Relaxed surfaces of CdBe3Se4 (I-42m)

Miller indices refer to the conventional cell with roughly a = 5.4 Å, c = 10.8 Å. A slab's termination, or an adsorbate's site, needn't be the most stable one. Unless it was free, the lattice is the bulk crystal's, which may come from another functional.

A (102) slab (18 Be, 6 Cd and 24 Se atoms), relaxed in r2SCAN:
48
Lattice="5.4331 0 0 0 15.2352 0 0 0 24.2906" pbc="T T F"
Se 1.803 7.562 7.033
Se 1.122 4.02 7.269
Se 1.269 14.812 7.343
Se 1.348 11.23 7.471
Cd 2.399 1.842 7.686
Be 2.436 5.649 7.845
Be 2.47 9.439 7.874
Be 2.411 13.073 7.939
Cd 0.123 7.513 9.032
Se 4.255 13.181 9.107
Be 0.086 3.68 9.229
Be 0.078 15.068 9.21
Se 4.028 5.416 9.333
Be 0.031 11.273 9.28
Se 4.312 1.742 9.419
Se 3.992 9.567 9.38
Se 1.598 3.66 10.972
Se 1.255 0.031 11.165
Be 2.802 1.723 11.188
Be 2.775 5.576 11.205
Se 1.255 11.058 11.22
Se 1.517 7.43 11.299
Be 2.752 9.332 11.281
Cd 2.771 13.163 11.257
Cd 0.055 3.612 13.034
Be 0.035 7.443 13.009
Se 4.234 9.345 12.992
Se 3.971 1.51 13.125
Se 3.971 5.718 13.071
Be 0.059 11.199 13.085
Be 0.085 15.052 13.102
Se 4.314 13.115 13.319
Se 1.276 7.208 14.911
Se 1.596 15.034 14.871
Be 2.748 5.502 15.01
Se 1.312 11.359 14.958
Be 2.794 1.708 15.081
Be 2.803 13.096 15.062
Se 1.539 3.594 15.184
Cd 2.839 9.262 15.259
Be 5.128 3.702 16.351
Be 5.186 7.336 16.416
Be 5.152 11.127 16.446
Cd 5.116 14.934 16.604
Se 4.064 5.546 16.82
Se 3.986 1.963 16.947
Se 3.839 12.756 17.022
Se 4.519 9.213 17.258

A (110) slab (9 Be, 3 Cd and 12 Se atoms), relaxed in r2SCAN with the first 8 atoms held:
24
Lattice="6.5779 0 0 -2.0904 6.2369 0 0 0 24.2006" pbc="T T F"
Be 0 0 11.032
Se -0.188 2.235 11.032
Cd 2.244 3.118 11.032
Se 2.308 5.705 11.032
Se -0.907 5.385 12.736
Be 3.289 0 12.953
Be -1.045 3.118 12.953
Se 3.427 2.267 13.169
Se -0.017 2.668 7.152
Se 1.952 5.405 7.152
Cd 6.338 0.172 7.503
Be 1.929 3.345 7.679
Se 3.418 2.274 8.833
Be -1.033 3.117 9.082
Be 1.203 6.226 9.082
Se -0.891 5.374 9.343
Se 0.086 2.535 14.823
Se 2.111 5.35 14.823
Be 2.274 3.096 14.95
Cd -2.003 6.174 15.011
Be 3.018 0.144 16.345
Be 5.31 3.329 16.345
Se 3.358 2.317 16.766
Se -0.807 5.314 17.174
